Relaxed structures: R-3m NaYS2(10-14) on I4/mmm Ba4As2O(001)

4 cells of NaYS2(10-14) on 5 of Ba4As2O(001), with [04-4-1] along [2-10]; the film is strained by +2.6% and +1.6% in the plane and −0.7% along its normal. The learned potential PET-MAD placed the film on the substrate, for up to three pairs of terminations. DFT then relaxed up to 6 Å on each side of the interface, with the rest of the substrate held and the rest of the film rigid, and the same atoms of each slab alone.

The interface (30 As, 60 Ba, 28 Na, 15 O, 56 S and 28 Y atoms), relaxed in r2SCAN+rVV10:
217
Lattice="5.1361 10.2722 0 -10.2722 5.1361 0 0 0 57.6" pbc="T T F"
Ba 0.001 0.014 7.206
Ba -5.135 5.15 7.206
Ba 0.001 5.15 7.206
Ba -5.135 10.286 7.206
Ba 0.001 10.286 7.206
As -2.571 2.566 7.938
As -7.707 7.702 7.938
As -2.571 7.702 7.938
As 2.565 7.702 7.938
As -2.571 12.838 7.938
O 0.003 0.004 9.77
O -5.133 5.14 9.77
O 0.003 5.14 9.77
O -5.133 10.276 9.77
O 0.003 10.276 9.77
Ba -5.139 2.574 10.185
Ba -0.003 2.574 10.185
Ba -7.707 5.139 10.182
Ba -2.571 5.139 10.182
Ba 2.565 5.139 10.182
Ba -5.139 7.71 10.185
Ba -0.003 7.71 10.185
Ba -2.571 10.275 10.182
Ba 2.565 10.275 10.182
Ba -5.139 12.846 10.185
As -2.568 2.568 12.676
As -7.704 7.704 12.676
As -2.568 7.704 12.676
As 2.568 7.704 12.676
As -2.568 12.84 12.676
Ba 0 0 13.354
Ba -5.136 5.136 13.354
Ba 0 5.136 13.354
Ba -5.136 10.272 13.354
Ba 0 10.272 13.354
Ba -2.568 2.568 15.936
Ba -7.704 7.704 15.936
Ba -2.568 7.704 15.936
Ba 2.568 7.704 15.936
Ba -2.568 12.84 15.936
As 0 0 16.614
As -5.136 5.136 16.614
As 0 5.136 16.614
As -5.136 10.272 16.614
As 0 10.272 16.614
Ba -5.136 2.568 18.956
O -2.568 2.568 18.956
Ba 0 2.568 18.956
Ba -7.704 5.136 18.956
Ba -2.568 5.136 18.956
Ba 2.568 5.136 18.956
O -7.704 7.704 18.956
Ba -5.136 7.704 18.956
O -2.568 7.704 18.956
Ba 0 7.704 18.956
O 2.568 7.704 18.956
Ba -2.568 10.272 18.956
Ba 2.568 10.272 18.956
Ba -5.136 12.84 18.956
O -2.568 12.84 18.956
As 0 0 21.297
As -5.136 5.136 21.297
As 0 5.136 21.297
As -5.136 10.272 21.297
As 0 10.272 21.297
Ba -2.568 2.568 21.975
Ba -7.704 7.704 21.975
Ba -2.568 7.704 21.975
Ba 2.568 7.704 21.975
Ba -2.568 12.84 21.975
Ba 0 0 24.557
Ba -5.136 5.136 24.557
Ba 0 5.136 24.557
Ba -5.136 10.272 24.557
Ba 0 10.272 24.557
As -2.568 2.568 25.235
As -7.704 7.704 25.235
As -2.568 7.704 25.235
As 2.568 7.704 25.235
As -2.568 12.84 25.235
Ba -7.721 5.178 27.498
Ba -2.549 10.209 27.467
Ba 0.02 2.644 27.603
Ba 0.032 7.646 27.578
Ba 2.572 10.306 27.619
Ba -5.129 12.846 27.623
Ba -0.019 12.828 27.589
O -0.012 0.033 27.723
O 0.01 10.238 27.688
Ba -2.613 5.155 27.84
Ba -5.17 7.713 27.841
O -5.175 5.111 27.97
O -5.083 10.302 28.027
O -0.013 5.138 28.12
Ba -7.666 10.306 28.069
As -2.53 12.83 29.812
As -7.83 7.612 29.911
As -2.421 7.761 29.861
As -2.745 2.468 30.186
As 2.646 7.903 30.195
Ba 0.033 0.122 30.485
Ba -0.014 10.162 30.475
Ba -5.559 4.893 30.609
Ba -4.532 10.441 30.635
Ba -0.148 5.194 30.807
Y -3.001 2.204 33.17
Y 3.015 8.281 33.154
S -0.81 0.545 33.405
S -4.853 12.13 33.389
S -1.957 4.717 33.478
S 0.695 9.909 33.495
Na 0.775 2.969 33.612
S -5.491 3.555 33.564
S 1.873 5.758 33.576
Na -0.894 7.476 33.616
S -3.49 8.623 33.556
Na -2.083 11.228 33.633
Na -8.401 4.385 33.673
S -6.804 7.083 33.688
Y -5.928 9.679 33.848
Y -4.263 6.068 33.885
S 3.021 8.38 36.106
Na -0.681 0.689 36.249
S -3.273 2.021 36.154
Y -5.653 3.317 36.32
Na -1.837 4.553 36.321
Y 1.833 5.947 36.315
Y 0.721 9.814 36.262
Na -4.57 12.358 36.288
S 0.794 3.328 36.41
S -8.157 4.618 36.41
S -4.545 5.893 36.441
Y -7.076 7.129 36.388
S -0.537 7.295 36.401
Na -3.187 8.608 36.39
S -5.986 9.716 36.413
S -1.747 11.142 36.393
Na -3.14 2.071 39.13
S -5.843 3.317 39.074
Y 0.714 3.355 39.131
Y -8.274 4.639 39.131
Na -4.423 5.923 39.13
S 1.861 5.885 39.074
S -7.127 7.169 39.074
Y -0.57 7.207 39.131
Na 3.281 8.492 39.13
S 0.577 9.737 39.074
Na -5.708 9.775 39.13
Y -1.854 11.059 39.131
S -0.438 0.828 39.188
S -1.722 4.679 39.188
S -3.006 8.532 39.188
S -4.29 12.384 39.188
Y -0.534 0.799 41.923
S 0.613 3.329 41.866
Na -5.672 3.367 41.922
S -8.376 4.613 41.866
Y -1.818 4.651 41.923
Na 2.032 5.935 41.922
Na -6.956 7.219 41.922
S -0.671 7.181 41.866
Y -3.102 8.503 41.923
Na 0.748 9.787 41.922
S -1.955 11.033 41.866
Y -4.386 12.355 41.923
S -2.97 2.123 41.98
S -4.254 5.976 41.98
S 3.45 8.543 41.98
S -5.538 9.828 41.98
S -0.636 0.773 44.658
Y -3.066 2.095 44.715
Na 0.784 3.379 44.714
S -1.92 4.625 44.658
Na -8.204 4.663 44.714
Y -4.35 5.947 44.715
Na -0.5 7.231 44.714
S -3.204 8.477 44.658
Y 3.354 8.515 44.715
Y -5.634 9.799 44.715
Na -1.784 11.083 44.714
S -4.488 12.329 44.658
S -5.502 3.419 44.772
S 2.202 5.987 44.772
S -6.786 7.271 44.772
S 0.918 9.839 44.772
S -3.152 2.064 47.448
S -4.436 5.916 47.448
S 3.268 8.484 47.448
S -5.72 9.768 47.448
Na -0.469 0.818 47.531
Y -5.562 3.399 47.528
S 0.967 3.437 47.513
S -8.021 4.721 47.513
Na -1.752 4.67 47.531
Y 2.142 5.967 47.528
Y -6.846 7.251 47.528
S -0.317 7.289 47.513
Na -3.037 8.522 47.531
Y 0.858 9.819 47.528
S -1.601 11.141 47.513
Na -4.321 12.374 47.531
Y 0.775 3.37 50.137
Y -8.213 4.654 50.137
Y -0.509 7.222 50.137
Y -1.793 11.074 50.137
S -5.753 3.334 50.243
S 1.952 5.902 50.243
S -7.037 7.186 50.243
S 0.668 9.754 50.243
Na -2.938 2.13 50.303
Na -4.222 5.982 50.303
Na 3.482 8.55 50.303
Na -5.506 9.834 50.303
S -0.249 0.888 50.399
S -1.533 4.74 50.399
S -2.817 8.592 50.399
S -4.101 12.444 50.399

The strained slab of R-3m NaYS2(10-14) alone (28 Na, 56 S and 28 Y atoms), relaxed in r2SCAN+rVV10:
112
Lattice="5.1361 10.2722 0 -10.2722 5.1361 0 0 0 30.24" pbc="T T F"
S -0.827 0.703 6.643
S -2.11 4.554 6.641
S -3.395 8.406 6.642
S -4.678 12.259 6.643
Na 0.564 3.314 6.741
Na -8.428 4.593 6.742
Na -0.72 7.152 6.741
Na -2.005 11.013 6.741
S -5.596 3.393 6.802
S 2.109 5.961 6.805
S -6.879 7.246 6.803
S 0.825 9.813 6.801
Y -3.137 2.072 6.909
Y -4.422 5.924 6.907
Y 3.282 8.494 6.909
Y -5.704 9.777 6.909
Na -0.61 0.775 9.513
S -3.33 2.01 9.534
Y -5.785 3.331 9.52
Na -1.894 4.627 9.513
S -4.614 5.862 9.534
Y 1.92 5.899 9.522
Y -7.068 7.184 9.521
S 3.09 8.43 9.533
Na -3.178 8.479 9.514
S -5.898 9.714 9.534
Y 0.636 9.751 9.521
Na -4.461 12.332 9.514
S 0.79 3.385 9.598
S -8.198 4.669 9.598
S -0.493 7.237 9.599
S -1.777 11.088 9.599
Na -3.146 2.071 12.33
S -5.85 3.317 12.275
Y 0.708 3.355 12.331
Y -8.28 4.639 12.331
Na -4.43 5.923 12.33
S 1.854 5.885 12.275
S -7.134 7.169 12.275
Y -0.576 7.207 12.331
Na 3.274 8.491 12.33
S 0.57 9.737 12.275
Na -5.714 9.775 12.33
Y -1.86 11.059 12.331
S -0.445 0.827 12.388
S -1.729 4.679 12.388
S -3.013 8.531 12.388
S -4.296 12.383 12.388
Y -0.541 0.798 15.124
S 0.606 3.329 15.067
Na -5.679 3.367 15.122
S -8.382 4.613 15.067
Y -1.825 4.651 15.124
Na 2.026 5.935 15.122
Na -6.963 7.219 15.122
S -0.678 7.181 15.067
Y -3.109 8.503 15.124
Na 0.741 9.787 15.122
S -1.962 11.033 15.067
Y -4.393 12.355 15.124
S -2.977 2.123 15.18
S -4.261 5.975 15.18
S 3.443 8.543 15.18
S -5.545 9.827 15.18
S -0.643 0.773 17.859
Y -3.073 2.094 17.916
Na 0.777 3.379 17.914
S -1.927 4.625 17.859
Na -8.211 4.663 17.914
Y -4.357 5.946 17.916
Na -0.507 7.231 17.914
S -3.211 8.477 17.859
Y 3.347 8.514 17.916
Y -5.641 9.799 17.916
Na -1.791 11.083 17.914
S -4.495 12.329 17.859
S -5.509 3.419 17.972
S 2.195 5.987 17.972
S -6.793 7.271 17.972
S 0.911 9.839 17.972
S -3.159 2.064 20.649
S -4.443 5.916 20.649
S 3.261 8.484 20.649
S -5.727 9.768 20.649
Na -0.475 0.818 20.731
Y -5.569 3.399 20.728
S 0.96 3.436 20.714
S -8.028 4.721 20.714
Na -1.759 4.67 20.731
Y 2.136 5.967 20.728
Y -6.853 7.251 20.728
S -0.324 7.289 20.714
Na -3.043 8.522 20.731
Y 0.852 9.819 20.728
S -1.608 11.141 20.714
Na -4.327 12.374 20.731
Y 0.768 3.37 23.338
Y -8.22 4.654 23.338
Y -0.516 7.222 23.338
Y -1.8 11.074 23.338
S -5.759 3.334 23.444
S 1.945 5.902 23.444
S -7.043 7.186 23.444
S 0.661 9.754 23.444
Na -2.945 2.13 23.504
Na -4.229 5.982 23.504
Na 3.476 8.55 23.504
Na -5.513 9.834 23.504
S -0.256 0.888 23.599
S -1.54 4.74 23.599
S -2.824 8.592 23.599
S -4.108 12.444 23.599
